Relaxed crystal structures

AuCd (Pm-3m), relaxed in r2SCAN:
{"group": "Pm-3m", "cell": {"a": 3.352}, "sites": [["Au", "1a", 0, 0, 0], ["Cd", "1b", 0.5, 0.5, 0.5]]}

PtCu (Pm-3m), relaxed in r2SCAN:
{"group": "Pm-3m", "cell": {"a": 2.991}, "sites": [["Pt", "1a", 0, 0, 0], ["Cu", "1b", 0.5, 0.5, 0.5]]}

AuBe (Pm-3m), relaxed in r2SCAN:
{"group": "Pm-3m", "cell": {"a": 2.946}, "sites": [["Au", "1a", 0, 0, 0], ["Be", "1b", 0.5, 0.5, 0.5]]}

OsSi (Pm-3m), relaxed in r2SCAN:
{"group": "Pm-3m", "cell": {"a": 2.936}, "sites": [["Os", "1a", 0, 0, 0], ["Si", "1b", 0.5, 0.5, 0.5]]}
